Relaxed structures from a DFT study of an adlayer of CH2CHCH2 on Al/Ir-terminated IrAl(110)

They can include metastable forms and reference structures, such as a clean host or a free molecule. Learned potentials proposed many of the starting structures, and made any amorphous part.

A slab (Al32C12H20Ir32), relaxed in rev-vdW-DF2 with the first 32 atoms held:
96
Lattice="10.4141 0 0 -3.4714 9.8185 0 0 0 25" pbc="T T F"
Ir 0.868 1.227 6
Al 3.471 1.227 6
Ir 6.075 1.227 6
Al 8.678 1.227 6
Al 0 3.682 6
Ir 2.603 3.682 6
Al 5.207 3.682 6
Ir 7.81 3.682 6
Ir -0.868 6.136 6
Al 1.736 6.136 6
Ir 4.339 6.136 6
Al 6.943 6.136 6
Al -1.736 8.591 6
Ir 0.868 8.591 6
Al 3.471 8.591 6
Ir 6.075 8.591 6
Al 0 0 8.126
Ir 2.603 0 8.126
Al 5.207 0 8.126
Ir 7.81 0 8.126
Ir -0.868 2.455 8.126
Al 1.736 2.455 8.126
Ir 4.339 2.455 8.126
Al 6.943 2.455 8.126
Al -1.736 4.909 8.126
Ir 0.868 4.909 8.126
Al 3.471 4.909 8.126
Ir 6.075 4.909 8.126
Ir -2.603 7.364 8.126
Al 0 7.364 8.126
Ir 2.603 7.364 8.126
Al 5.207 7.364 8.126
Ir 0.875 1.23 10.231
Ir 6.082 1.23 10.231
Ir 2.585 3.692 10.232
Ir 7.792 3.692 10.233
Ir -0.861 6.139 10.232
Ir 4.346 6.139 10.232
Ir 0.849 8.602 10.233
Ir 6.056 8.602 10.233
Al 3.461 1.228 10.277
Al 8.668 1.228 10.277
Al -0.01 3.696 10.284
Al 5.197 3.697 10.284
Al 1.725 6.137 10.277
Al 6.932 6.137 10.277
Al -1.746 8.606 10.285
Al 3.461 8.606 10.285
Ir 4.263 2.439 12.387
Ir 9.469 2.438 12.388
Al 1.633 2.508 12.36
Al 6.84 2.508 12.36
Al -1.713 4.903 12.351
Al 3.493 4.903 12.351
Ir 2.527 7.348 12.389
Ir 7.734 7.348 12.389
Al -0.103 7.418 12.361
Al 5.104 7.417 12.361
Al -3.45 9.812 12.351
Al 1.757 9.812 12.351
Ir 2.588 0.071 12.492
Ir 7.795 0.07 12.491
Ir 0.852 4.981 12.491
Ir 6.06 4.98 12.491
C 2.836 1.08 14.53
C 8.041 1.078 14.531
C 4.003 2.002 14.498
C 9.207 2.002 14.498
C 1.097 5.984 14.531
C 6.305 5.982 14.531
C 2.258 6.915 14.499
C 7.466 6.913 14.499
C 1.284 4.571 14.607
C 6.492 4.569 14.606
C -0.463 9.484 14.61
C 4.746 9.483 14.609
H -0.321 1.518 14.942
H 1.885 1.502 14.882
H 4.889 1.515 14.94
H 7.09 1.498 14.884
H 2.293 4.221 14.857
H 7.5 4.22 14.856
H -2.06 6.435 14.946
H 0.144 6.396 14.887
H 3.147 6.437 14.946
H 5.352 6.394 14.888
H 0.542 9.126 14.865
H 5.752 9.127 14.862
H 0.491 3.957 15.037
H 5.699 3.954 15.036
H -1.263 8.878 15.039
H 3.949 8.874 15.038
H 3.81 2.931 15.052
H 9.012 2.932 15.05
H 2.057 7.844 15.05
H 7.264 7.842 15.05

A slab (Al32C12H20Ir32), relaxed in rev-vdW-DF2 with the first 32 atoms held:
96
Lattice="10.4141 0 0 -3.4714 9.8185 0 0 0 25" pbc="T T F"
Ir 0.868 1.227 6
Al 3.471 1.227 6
Ir 6.075 1.227 6
Al 8.678 1.227 6
Al 0 3.682 6
Ir 2.603 3.682 6
Al 5.207 3.682 6
Ir 7.81 3.682 6
Ir -0.868 6.136 6
Al 1.736 6.136 6
Ir 4.339 6.136 6
Al 6.943 6.136 6
Al -1.736 8.591 6
Ir 0.868 8.591 6
Al 3.471 8.591 6
Ir 6.075 8.591 6
Al 0 0 8.126
Ir 2.603 0 8.126
Al 5.207 0 8.126
Ir 7.81 0 8.126
Ir -0.868 2.455 8.126
Al 1.736 2.455 8.126
Ir 4.339 2.455 8.126
Al 6.943 2.455 8.126
Al -1.736 4.909 8.126
Ir 0.868 4.909 8.126
Al 3.471 4.909 8.126
Ir 6.075 4.909 8.126
Ir -2.603 7.364 8.126
Al 0 7.364 8.126
Ir 2.603 7.364 8.126
Al 5.207 7.364 8.126
Ir 0.88 1.212 10.233
Ir 6.084 1.225 10.231
Ir 2.585 3.688 10.233
Ir 7.805 3.69 10.232
Ir -0.86 6.134 10.231
Ir 4.351 6.121 10.233
Ir 0.863 8.599 10.231
Ir 6.056 8.598 10.233
Al 3.469 1.224 10.285
Al 8.676 1.224 10.286
Al 0 3.687 10.276
Al 5.212 3.684 10.276
Al 1.733 6.133 10.285
Al 6.939 6.134 10.287
Al -1.732 8.593 10.275
Al 3.471 8.596 10.276
Al 5.152 0.036 12.36
Al 10.363 0.054 12.351
Al 1.804 2.425 12.351
Al 6.995 2.414 12.361
Ir -0.854 2.521 12.391
Ir 4.396 2.489 12.389
Al 8.621 4.946 12.362
Al 3.42 4.963 12.352
Al 0.052 7.322 12.36
Al 5.274 7.334 12.352
Ir -2.546 7.4 12.39
Ir 2.617 7.428 12.388
Ir 0.856 4.853 12.484
Ir 6.025 4.88 12.486
Ir -0.916 9.788 12.482
Ir 4.328 9.762 12.485
C -0.376 2.81 14.49
C 4.511 3.027 14.49
C 0.695 3.852 14.513
C 5.122 4.39 14.513
C 3.085 7.719 14.489
C -2.444 7.958 14.488
C 4.164 8.752 14.512
C -1.805 9.311 14.511
C 7.322 0.326 14.591
C 6.539 4.563 14.594
C 0.369 5.242 14.586
C -0.384 9.449 14.581
H 6.284 0.588 14.833
H 7.134 3.674 14.838
H -0.673 5.494 14.825
H 0.189 8.543 14.818
H 1.06 0.319 14.901
H 1.675 3.544 14.898
H 4.493 5.205 14.889
H 5.142 8.434 14.892
H 3.506 0.536 15.027
H 8.055 1.005 15.034
H -0.046 1.882 14.979
H 5.157 2.306 15.016
H 3.528 3.016 14.981
H 9.141 3.168 15.02
H 6.93 5.482 15.037
H 1.093 5.928 15.03
H 3.405 6.79 14.981
H -1.818 7.228 15.024
H 6.984 7.972 14.972
H 2.19 8.086 15.015

A slab (Al32C12H20Ir32), relaxed in rev-vdW-DF2 with the first 32 atoms held:
96
Lattice="10.4141 0 0 -3.4714 9.8185 0 0 0 25" pbc="T T F"
Ir 0.868 1.227 6
Al 3.471 1.227 6
Ir 6.075 1.227 6
Al 8.678 1.227 6
Al 0 3.682 6
Ir 2.603 3.682 6
Al 5.207 3.682 6
Ir 7.81 3.682 6
Ir -0.868 6.136 6
Al 1.736 6.136 6
Ir 4.339 6.136 6
Al 6.943 6.136 6
Al -1.736 8.591 6
Ir 0.868 8.591 6
Al 3.471 8.591 6
Ir 6.075 8.591 6
Al 0 0 8.126
Ir 2.603 0 8.126
Al 5.207 0 8.126
Ir 7.81 0 8.126
Ir -0.868 2.455 8.126
Al 1.736 2.455 8.126
Ir 4.339 2.455 8.126
Al 6.943 2.455 8.126
Al -1.736 4.909 8.126
Ir 0.868 4.909 8.126
Al 3.471 4.909 8.126
Ir 6.075 4.909 8.126
Ir -2.603 7.364 8.126
Al 0 7.364 8.126
Ir 2.603 7.364 8.126
Al 5.207 7.364 8.126
Ir 0.885 1.218 10.232
Ir 6.087 1.22 10.231
Ir 2.586 3.688 10.233
Ir 7.81 3.685 10.231
Ir -0.851 6.13 10.233
Ir 4.356 6.118 10.234
Ir 0.859 8.59 10.232
Ir 6.066 8.591 10.232
Al 3.48 1.218 10.287
Al 8.682 1.216 10.285
Al 0.006 3.685 10.277
Al 5.215 3.676 10.273
Al 1.741 6.127 10.285
Al 6.945 6.128 10.285
Al -1.73 8.592 10.276
Al 3.478 8.592 10.277
Al 1.822 2.41 12.349
Al 8.644 4.931 12.345
Al 5.174 0.02 12.364
Al 10.382 0.025 12.354
Al 7.017 2.397 12.364
Ir -0.823 2.492 12.386
Ir 4.427 2.472 12.387
Al 3.442 4.945 12.35
Al 0.085 7.321 12.361
Al 5.297 7.321 12.363
Ir -2.545 7.396 12.391
Ir 2.649 7.403 12.39
Ir 0.877 4.843 12.494
Ir 6.052 4.855 12.473
Ir 4.345 9.748 12.488
Ir -0.871 9.773 12.489
C -0.473 2.853 14.496
C 4.435 3.109 14.469
C 0.654 3.827 14.525
C 5.136 4.432 14.493
C -2.263 7.834 14.498
C 3.032 7.752 14.499
C -1.067 8.717 14.517
C 4.145 8.746 14.523
C 2.293 0.315 14.634
C 7.35 0.329 14.595
C 6.563 4.486 14.566
C 0.422 5.234 14.606
H 6.321 0.626 14.835
H 7.076 3.545 14.805
H -0.12 8.252 14.826
H 1.317 0.71 14.935
H 3.438 3.184 14.922
H 1.616 3.452 14.894
H 4.578 5.286 14.897
H -0.598 5.553 14.852
H 5.116 8.389 14.891
H 7.282 8.354 14.936
H 3.138 0.876 15.036
H 8.105 0.986 15.034
H -0.221 1.919 15.016
H 5.006 2.358 15.041
H 9.052 3.283 14.981
H 7.028 5.36 15.026
H 1.195 5.869 15.045
H 3.305 6.82 15.014
H 2.136 8.165 14.993
H -2.097 6.909 15.066

A slab (Al32C15H25Ir32), relaxed in rev-vdW-DF2 with the first 32 atoms held:
104
Lattice="10.4141 0 0 -3.4714 9.8185 0 0 0 25" pbc="T T F"
Ir 0.868 1.227 6
Al 3.471 1.227 6
Ir 6.075 1.227 6
Al 8.678 1.227 6
Al 0 3.682 6
Ir 2.603 3.682 6
Al 5.207 3.682 6
Ir 7.81 3.682 6
Ir -0.868 6.136 6
Al 1.736 6.136 6
Ir 4.339 6.136 6
Al 6.943 6.136 6
Al -1.736 8.591 6
Ir 0.868 8.591 6
Al 3.471 8.591 6
Ir 6.075 8.591 6
Al 0 0 8.126
Ir 2.603 0 8.126
Al 5.207 0 8.126
Ir 7.81 0 8.126
Ir -0.868 2.455 8.126
Al 1.736 2.455 8.126
Ir 4.339 2.455 8.126
Al 6.943 2.455 8.126
Al -1.736 4.909 8.126
Ir 0.868 4.909 8.126
Al 3.471 4.909 8.126
Ir 6.075 4.909 8.126
Ir -2.603 7.364 8.126
Al 0 7.364 8.126
Ir 2.603 7.364 8.126
Al 5.207 7.364 8.126
Ir 0.869 1.219 10.218
Ir 2.601 3.674 10.239
Ir 7.828 3.674 10.2
Ir -0.856 6.144 10.243
Ir 4.35 6.129 10.189
Ir 0.858 8.586 10.229
Ir 6.066 8.6 10.233
Al 3.477 1.217 10.307
Ir 6.077 1.229 10.252
Al 8.683 1.212 10.286
Al 0.003 3.684 10.277
Al 5.212 3.676 10.257
Al 1.732 6.137 10.299
Al 6.964 6.147 10.284
Al -1.732 8.588 10.334
Al 3.464 8.588 10.274
Al 1.785 2.407 12.341
Al 7.024 2.429 12.338
Ir 6.033 4.884 12.332
Al 3.46 4.986 12.34
Al 5.244 7.299 12.327
Al 0.017 0.005 12.394
Al 5.152 0.006 12.397
Ir -0.847 2.479 12.379
Ir 4.415 2.521 12.436
Al 8.637 4.918 12.358
Ir 2.606 7.426 12.381
Ir 4.336 9.737 12.446
Ir 2.618 0.012 12.472
Ir 0.869 4.876 12.464
Ir 7.821 7.319 12.458
Al 0.009 7.363 12.476
C 3.873 3.157 14.448
C 6.146 4.229 14.398
C 3.337 7.551 14.439
C 7.176 0.248 14.511
C -0.581 2.853 14.497
C 5.29 3.012 14.457
C 0.662 3.647 14.479
C 4.242 8.746 14.48
H 3.485 4.177 14.615
C 7.27 7.372 14.594
C 2.469 0.075 14.654
H 6.102 0.328 14.711
H 1.566 3.065 14.682
C 0.764 5.056 14.651
H 6.294 6.867 14.659
H 7.156 4.008 14.767
H 3.863 6.653 14.801
H -1.695 9.072 14.824
H 5.229 8.608 14.924
H 1.983 0.988 15.038
H 7.766 1.033 14.993
H -0.449 1.897 15.023
H 5.678 2.136 14.979
H 3.307 2.394 14.976
H 8.997 3.403 14.954
H 5.733 5.033 15.03
H 1.71 5.455 15.022
H -0.106 5.603 15.014
H 7.12 8.397 14.968
H 2.449 7.697 15.072
H 0.708 8.647 15.158
H 8.313 5.58 15.266
C 0.218 9.59 15.43
C -2.228 6.643 15.497
C 4.186 0.459 16.473
C -1.613 7.122 16.59
H 3.725 1.381 16.835
H -1.708 8.163 16.901
H 5.061 0.102 17.02
H -0.988 6.48 17.213

A slab (Al32C15H25Ir32), relaxed in rev-vdW-DF2 with the first 32 atoms held:
104
Lattice="10.4141 0 0 -3.4714 9.8185 0 0 0 25" pbc="T T F"
Ir 0.868 1.227 6
Al 3.471 1.227 6
Ir 6.075 1.227 6
Al 8.678 1.227 6
Al 0 3.682 6
Ir 2.603 3.682 6
Al 5.207 3.682 6
Ir 7.81 3.682 6
Ir -0.868 6.136 6
Al 1.736 6.136 6
Ir 4.339 6.136 6
Al 6.943 6.136 6
Al -1.736 8.591 6
Ir 0.868 8.591 6
Al 3.471 8.591 6
Ir 6.075 8.591 6
Al 0 0 8.126
Ir 2.603 0 8.126
Al 5.207 0 8.126
Ir 7.81 0 8.126
Ir -0.868 2.455 8.126
Al 1.736 2.455 8.126
Ir 4.339 2.455 8.126
Al 6.943 2.455 8.126
Al -1.736 4.909 8.126
Ir 0.868 4.909 8.126
Al 3.471 4.909 8.126
Ir 6.075 4.909 8.126
Ir -2.603 7.364 8.126
Al 0 7.364 8.126
Ir 2.603 7.364 8.126
Al 5.207 7.364 8.126
Ir 0.855 1.229 10.231
Ir 6.07 1.217 10.199
Ir 2.582 3.691 10.193
Ir 7.824 3.687 10.245
Ir -0.869 6.136 10.22
Ir 4.351 6.146 10.248
Ir 0.87 8.59 10.237
Ir 6.084 8.579 10.227
Al 3.466 1.222 10.287
Al 8.684 1.22 10.276
Al -0.004 3.672 10.289
Al 5.209 3.681 10.254
Al 1.732 6.144 10.274
Al 6.949 6.142 10.319
Al -1.733 8.591 10.313
Al 3.465 8.584 10.302
Al 6.936 2.415 12.328
Ir 4.397 2.474 12.329
Al 3.46 4.893 12.307
Ir 2.661 0.039 12.443
Al 5.242 0.033 12.428
Ir 7.84 0.025 12.382
Al 1.765 2.478 12.356
Ir 6.038 4.846 12.436
Al -1.711 4.914 12.375
Ir 0.906 4.92 12.377
Al -0.036 7.418 12.361
Al 5.232 7.383 12.44
Al -3.404 9.774 12.376
Ir -0.861 2.434 12.47
Ir 2.61 7.335 12.471
Ir 7.808 7.359 12.467
C 4.171 3.246 14.357
C 5.093 4.424 14.432
C 1.417 6.822 14.444
C 8.09 0.449 14.497
C 9.367 1.183 14.474
C 6.502 4.178 14.458
C 1.003 5.408 14.488
C 2.483 0.453 14.594
H 6.778 3.124 14.614
C -2.307 7.158 14.626
H 0.626 7.562 14.637
H -0.165 0.553 14.664
H 2.29 1.531 14.732
C -0.88 2.584 14.663
H 3.153 3.52 14.674
C 2.748 7.288 14.65
H -1.953 6.133 14.828
H 7.268 1.038 14.93
H 4.639 0.53 15.038
H 4.51 2.448 15.032
H 0.097 2.929 15.005
H 1.74 4.777 15.007
H 7.138 4.857 15.027
H 0.026 5.288 14.973
H 4.737 5.313 14.96
H -1.501 7.822 14.956
H 2.868 8.305 15.027
H 4.717 9.317 15.03
H -1.857 9.747 15.01
H 8.705 3.147 15.092
H 3.464 6.581 15.078
H 6.011 6.793 15.167
C 3.69 0.1 15.386
C 6.881 7.411 15.42
C 6.738 8.285 16.432
C 0.256 9.152 16.49
H -2.862 8.929 16.768
H -0.64 8.691 16.91
H 5.791 8.378 16.967
H 1.195 8.96 17.011

A slab (Al32C15H25Ir32), relaxed in rev-vdW-DF2 with the first 32 atoms held:
104
Lattice="10.4141 0 0 -3.4714 9.8185 0 0 0 25" pbc="T T F"
Ir 0.868 1.227 6
Al 3.471 1.227 6
Ir 6.075 1.227 6
Al 8.678 1.227 6
Al 0 3.682 6
Ir 2.603 3.682 6
Al 5.207 3.682 6
Ir 7.81 3.682 6
Ir -0.868 6.136 6
Al 1.736 6.136 6
Ir 4.339 6.136 6
Al 6.943 6.136 6
Al -1.736 8.591 6
Ir 0.868 8.591 6
Al 3.471 8.591 6
Ir 6.075 8.591 6
Al 0 0 8.126
Ir 2.603 0 8.126
Al 5.207 0 8.126
Ir 7.81 0 8.126
Ir -0.868 2.455 8.126
Al 1.736 2.455 8.126
Ir 4.339 2.455 8.126
Al 6.943 2.455 8.126
Al -1.736 4.909 8.126
Ir 0.868 4.909 8.126
Al 3.471 4.909 8.126
Ir 6.075 4.909 8.126
Ir -2.603 7.364 8.126
Al 0 7.364 8.126
Ir 2.603 7.364 8.126
Al 5.207 7.364 8.126
Ir 0.848 1.239 10.216
Ir 6.084 1.236 10.219
Ir 2.623 3.679 10.223
Ir 7.808 3.678 10.243
Ir -0.868 6.144 10.228
Ir 4.333 6.137 10.237
Ir 0.871 8.566 10.219
Ir 6.082 8.591 10.21
Al 3.48 1.222 10.255
Al 8.689 1.239 10.29
Al -0.011 3.69 10.279
Al 5.209 3.679 10.307
Al 1.744 6.141 10.308
Al 6.946 6.132 10.319
Al -1.74 8.575 10.288
Al 3.477 8.582 10.274
Ir 2.656 0.004 12.341
Al 1.744 2.444 12.303
Al 5.276 7.316 12.338
Al 1.754 9.794 12.297
Al 0.013 0.002 12.371
Ir 4.291 2.388 12.432
Al 6.96 2.429 12.396
Ir 0.832 4.882 12.389
Al 3.453 4.887 12.41
Al 8.637 4.969 12.385
Ir 4.344 9.796 12.367
Ir -0.813 2.483 12.475
Ir 6.049 4.846 12.461
Ir -2.568 7.403 12.454
Al 0.014 7.35 12.469
Ir 2.66 7.386 12.485
C 2.708 0.562 14.427
C 4.916 1.745 14.426
C 3.491 1.827 14.478
C 0.073 2.995 14.52
C 0.728 4.335 14.49
C 3.706 7.963 14.501
C 4.265 9.335 14.483
H 5.33 0.736 14.552
C 9.068 2.846 14.573
C 5.869 4.902 14.635
C 2.315 7.663 14.633
C 7.652 7.752 14.611
H 8.479 3.744 14.791
H 4.409 7.176 14.794
H 1.721 0.676 14.891
H 0.669 2.165 14.91
H 5.509 2.495 14.949
H 3.706 5.368 14.863
H 6.316 5.869 14.881
H 6.609 7.544 14.891
H 1.644 8.476 14.929
H -2.581 8.8 14.876
H 5.267 9.362 14.933
H 7.097 0.233 15.016
H 8.66 1.941 15.029
H 3.06 2.692 14.985
H 1.72 4.309 14.959
H 0.119 5.097 14.993
H -0.245 9.566 14.953
H 6.534 4.153 15.097
H 2.03 6.707 15.079
C 4.551 4.838 15.33
H -1.996 5.804 15.259
C -1.855 6.883 15.397
C -0.921 7.279 16.279
C 4.313 4.253 16.512
H -0.752 8.333 16.509
H -0.313 6.554 16.823
H 3.332 4.302 16.99
H 5.097 3.713 17.05

A slab (Al32C15H25Ir32), relaxed in rev-vdW-DF2 with the first 32 atoms held:
104
Lattice="10.4141 0 0 -3.4714 9.8185 0 0 0 25" pbc="T T F"
Ir 0.868 1.227 6
Al 3.471 1.227 6
Ir 6.075 1.227 6
Al 8.678 1.227 6
Al 0 3.682 6
Ir 2.603 3.682 6
Al 5.207 3.682 6
Ir 7.81 3.682 6
Ir -0.868 6.136 6
Al 1.736 6.136 6
Ir 4.339 6.136 6
Al 6.943 6.136 6
Al -1.736 8.591 6
Ir 0.868 8.591 6
Al 3.471 8.591 6
Ir 6.075 8.591 6
Al 0 0 8.126
Ir 2.603 0 8.126
Al 5.207 0 8.126
Ir 7.81 0 8.126
Ir -0.868 2.455 8.126
Al 1.736 2.455 8.126
Ir 4.339 2.455 8.126
Al 6.943 2.455 8.126
Al -1.736 4.909 8.126
Ir 0.868 4.909 8.126
Al 3.471 4.909 8.126
Ir 6.075 4.909 8.126
Ir -2.603 7.364 8.126
Al 0 7.364 8.126
Ir 2.603 7.364 8.126
Al 5.207 7.364 8.126
Ir 0.867 1.23 10.214
Ir 6.072 1.206 10.216
Ir 2.571 3.692 10.218
Ir 7.814 3.693 10.218
Ir -0.855 6.133 10.239
Ir 4.355 6.136 10.225
Ir 0.864 8.601 10.226
Ir 6.074 8.588 10.239
Al 3.46 1.214 10.284
Al 8.678 1.219 10.274
Al 0.001 3.695 10.293
Al 5.209 3.682 10.255
Al 1.732 6.146 10.278
Al 6.944 6.139 10.317
Al -1.735 8.593 10.315
Al 3.482 8.597 10.304
Al 6.941 2.435 12.306
Ir 4.38 2.464 12.328
Al 3.467 4.908 12.306
Ir 2.637 0.037 12.449
Ir 9.527 2.429 12.373
Al 1.736 2.456 12.37
Ir 6.025 4.844 12.443
Al 8.674 4.886 12.374
Ir 2.599 7.327 12.39
Al -0.045 7.423 12.358
Al 5.198 7.355 12.439
Al -3.424 9.777 12.359
Ir 7.832 0.028 12.474
Ir 0.887 4.931 12.486
Ir 7.78 7.356 12.457
Al 1.737 9.816 12.451
C 4.331 3.072 14.398
C 8.869 0.571 14.489
C 9.421 1.944 14.487
C 6.56 4.199 14.462
C 5.136 4.322 14.469
C 1.037 6.137 14.483
C 2.261 6.965 14.503
C 7.485 0.258 14.63
C 2.318 0.407 14.594
H 6.933 3.174 14.601
C -2.34 7.114 14.611
C 1.017 4.725 14.666
H 0.1 6.667 14.697
H 3.33 3.199 14.825
H -1.938 6.101 14.792
H 6.095 9.588 14.762
H -2.091 9.702 14.831
H 6.798 1.053 14.941
H 2.155 1.467 14.854
H 4.818 2.253 14.943
H 0.001 1.97 14.95
H 8.771 2.658 15.011
H 0.099 4.268 15.039
H 7.153 4.917 15.023
H 4.699 5.19 14.977
H 3.104 6.434 14.971
H -1.566 7.803 14.963
H 2.105 7.917 15.023
H 1.925 4.263 15.061
H 3.762 9.104 15.056
H 5.965 6.752 15.17
H 0.209 8.644 15.272
C 6.863 7.316 15.448
C -0.072 9.685 15.454
C 4.024 0.496 16.464
C 6.789 8.124 16.519
H 3.778 1.522 16.747
H -2.765 8.708 16.859
H 5.864 8.225 17.091
H 1.316 9.808 17.058

A slab (Al32C24H40Ir32), relaxed in rev-vdW-DF2 with the first 32 atoms held:
128
Lattice="10.4141 0 0 -3.4714 9.8185 0 0 0 25" pbc="T T F"
Ir 0.868 1.227 6
Al 3.471 1.227 6
Ir 6.075 1.227 6
Al 8.678 1.227 6
Al 0 3.682 6
Ir 2.603 3.682 6
Al 5.207 3.682 6
Ir 7.81 3.682 6
Ir -0.868 6.136 6
Al 1.736 6.136 6
Ir 4.339 6.136 6
Al 6.943 6.136 6
Al -1.736 8.591 6
Ir 0.868 8.591 6
Al 3.471 8.591 6
Ir 6.075 8.591 6
Al 0 0 8.126
Ir 2.603 0 8.126
Al 5.207 0 8.126
Ir 7.81 0 8.126
Ir -0.868 2.455 8.126
Al 1.736 2.455 8.126
Ir 4.339 2.455 8.126
Al 6.943 2.455 8.126
Al -1.736 4.909 8.126
Ir 0.868 4.909 8.126
Al 3.471 4.909 8.126
Ir 6.075 4.909 8.126
Ir -2.603 7.364 8.126
Al 0 7.364 8.126
Ir 2.603 7.364 8.126
Al 5.207 7.364 8.126
Ir 0.883 1.214 10.204
Ir 6.05 1.246 10.212
Ir 2.579 3.701 10.212
Ir 7.826 3.669 10.204
Ir 4.354 6.123 10.204
Ir -0.893 6.155 10.212
Ir 0.883 8.578 10.204
Ir 6.05 8.61 10.212
Al 3.475 1.233 10.304
Al 8.674 1.221 10.304
Al 0.003 3.687 10.304
Al 5.202 3.675 10.304
Al 1.731 6.13 10.304
Al 6.946 6.142 10.304
Al -1.741 8.585 10.304
Al 3.474 8.596 10.304
Ir -0.818 2.409 12.406
Al 1.762 2.432 12.379
Ir 4.372 2.441 12.373
Al 6.979 2.442 12.414
Al -1.709 4.886 12.379
Ir 0.9 4.896 12.373
Al 3.508 4.896 12.414
Ir 6.125 4.863 12.406
Ir 2.653 7.318 12.405
Al 5.233 7.341 12.379
Ir -2.571 7.35 12.373
Al 0.036 7.351 12.414
Al -3.435 9.806 12.415
Ir -0.818 9.773 12.405
Al 1.762 9.796 12.379
Ir 4.372 9.805 12.373
C 7.038 0.69 14.32
C 3.566 3.145 14.32
C 0.094 5.601 14.32
C 7.037 8.054 14.32
H 7.105 1.805 14.425
H 3.634 4.26 14.425
H 0.162 6.716 14.425
H 7.105 9.169 14.425
H 5.949 0.558 14.472
H 2.477 3.014 14.472
H -0.995 5.47 14.472
H 5.948 7.923 14.472
C -0.654 2.37 14.58
C 6.289 4.824 14.58
C 2.817 7.279 14.58
C -0.654 9.733 14.58
H 3.044 0.973 14.73
H -0.427 3.427 14.73
H 6.516 5.881 14.73
H 3.044 8.336 14.73
H 1.389 1.711 14.996
H 8.78 2.172 15.011
H 8.332 4.166 14.996
H 5.309 4.626 15.011
H 4.86 6.618 14.995
H 1.837 7.082 15.011
H 1.388 9.074 14.995
H -1.635 9.536 15.011
C 0.372 1.675 15.38
H 5.305 2.342 15.44
C 7.314 4.129 15.38
H 1.832 4.797 15.44
C 3.842 6.583 15.379
H -1.638 7.254 15.44
C 0.371 9.038 15.38
H 5.306 9.707 15.439
C 7.726 0.16 15.539
C 4.254 2.615 15.539
C 0.781 5.071 15.539
C 7.725 7.525 15.539
C 0.217 1.15 16.607
C 7.16 3.603 16.606
C 3.688 6.058 16.606
C 0.217 8.515 16.607
C 7.143 0.059 16.741
C 3.671 2.516 16.741
C 0.198 4.972 16.741
C 7.142 7.424 16.741
H 6.093 0.316 16.899
H 2.621 2.774 16.899
H -0.852 5.231 16.899
H 6.092 7.68 16.899
H 9.661 1.109 17.104
H 6.19 3.561 17.103
H 2.717 6.018 17.103
H -0.753 8.475 17.104
H 1.076 0.761 17.157
H 8.02 3.213 17.156
H 4.546 5.668 17.156
H 1.075 8.126 17.157
H 4.225 2.145 17.607
H 0.751 4.602 17.608
H 7.697 7.055 17.607
H 4.227 9.508 17.607

A slab (Al32C24H40Ir32), relaxed in rev-vdW-DF2 with the first 32 atoms held:
128
Lattice="10.4141 0 0 -3.4714 9.8185 0 0 0 25" pbc="T T F"
Ir 0.868 1.227 6
Al 3.471 1.227 6
Ir 6.075 1.227 6
Al 8.678 1.227 6
Al 0 3.682 6
Ir 2.603 3.682 6
Al 5.207 3.682 6
Ir 7.81 3.682 6
Ir -0.868 6.136 6
Al 1.736 6.136 6
Ir 4.339 6.136 6
Al 6.943 6.136 6
Al -1.736 8.591 6
Ir 0.868 8.591 6
Al 3.471 8.591 6
Ir 6.075 8.591 6
Al 0 0 8.126
Ir 2.603 0 8.126
Al 5.207 0 8.126
Ir 7.81 0 8.126
Ir -0.868 2.455 8.126
Al 1.736 2.455 8.126
Ir 4.339 2.455 8.126
Al 6.943 2.455 8.126
Al -1.736 4.909 8.126
Ir 0.868 4.909 8.126
Al 3.471 4.909 8.126
Ir 6.075 4.909 8.126
Ir -2.603 7.364 8.126
Al 0 7.364 8.126
Ir 2.603 7.364 8.126
Al 5.207 7.364 8.126
Ir 0.883 1.215 10.207
Ir 6.05 1.242 10.21
Ir 2.572 3.702 10.223
Ir 7.814 3.658 10.19
Ir 4.368 6.12 10.201
Ir 0.884 8.595 10.193
Al 3.466 1.234 10.298
Al 8.684 1.211 10.296
Al 0.004 3.667 10.291
Al 5.193 3.667 10.293
Ir -0.871 6.135 10.251
Al 6.961 6.124 10.328
Al 1.768 6.159 10.265
Al -1.735 8.56 10.338
Al 3.497 8.6 10.288
Ir 6.104 8.573 10.261
Al 8.649 4.781 12.317
Al 0.096 7.438 12.323
Ir -0.799 2.422 12.405
Al 1.757 2.434 12.406
Ir 4.356 2.417 12.362
Al 6.97 2.43 12.373
Ir 6.085 4.84 12.415
Al 3.515 4.892 12.389
Ir 0.917 4.958 12.354
Ir 2.714 7.331 12.384
Al 5.239 7.304 12.384
Al -3.41 9.816 12.376
Ir -0.828 9.771 12.426
Al 1.763 9.786 12.367
Ir 4.394 9.793 12.359
Ir 7.837 7.243 12.559
C -1.506 6.02 14.104
C -0.015 6.036 14.069
C 6.966 0.612 14.278
H 6.807 1.714 14.32
C 3.446 3.043 14.29
H 8.547 4.979 14.278
H 0.358 7.05 14.326
H 6.635 9.165 14.286
H 5.906 0.299 14.398
H 2.354 2.822 14.416
H 5.669 7.792 14.435
C 6.747 8.059 14.384
H 3.413 4.142 14.466
C 0.895 5.005 14.487
C 9.472 2.497 14.575
C 6.155 4.807 14.639
C 2.823 7.4 14.574
C -0.889 9.812 14.591
H 3.28 8.385 14.669
H 2.584 1.057 14.84
H 8.543 1.966 14.76
H 5.097 4.633 14.835
H -1.134 3.507 14.936
H 0.506 4.096 14.917
H 1.828 5.327 14.933
H 6.395 5.84 14.891
H -1.86 9.457 14.924
H -1.872 6.485 15.018
H 1.818 7.473 14.996
H 1.165 9.17 15.053
H 0.304 0.818 15.225
H 4.852 1.662 15.316
H 4.672 6.439 15.266
C 0.052 1.852 15.456
C 4.118 2.445 15.497
C 3.62 6.576 15.501
C 0.151 9.194 15.454
H 5.228 9.791 15.546
C 7.646 0.249 15.579
H 6.645 2.867 15.565
C 6.859 3.935 15.605
C 7.27 7.886 15.782
H -2.065 7.914 15.924
C 0.573 2.349 16.59
C 7.606 4.338 16.648
C 3.211 6.133 16.702
C 0.01 8.758 16.716
C 7.049 0.283 16.778
C 3.852 2.788 16.76
H 7.832 5.388 16.835
H 5.995 0.54 16.902
H 0.356 3.363 16.938
H 5.435 7.789 16.883
C 6.525 7.812 16.894
H 3.116 3.553 17.005
H 2.175 6.245 17.038
H 1.229 1.74 17.216
H 0.873 8.385 17.272
H -0.938 8.8 17.257
H 7.997 3.607 17.359
H 3.911 5.658 17.39
H 4.371 2.308 17.593
H 7.608 0.039 17.684
H 7.009 7.763 17.872
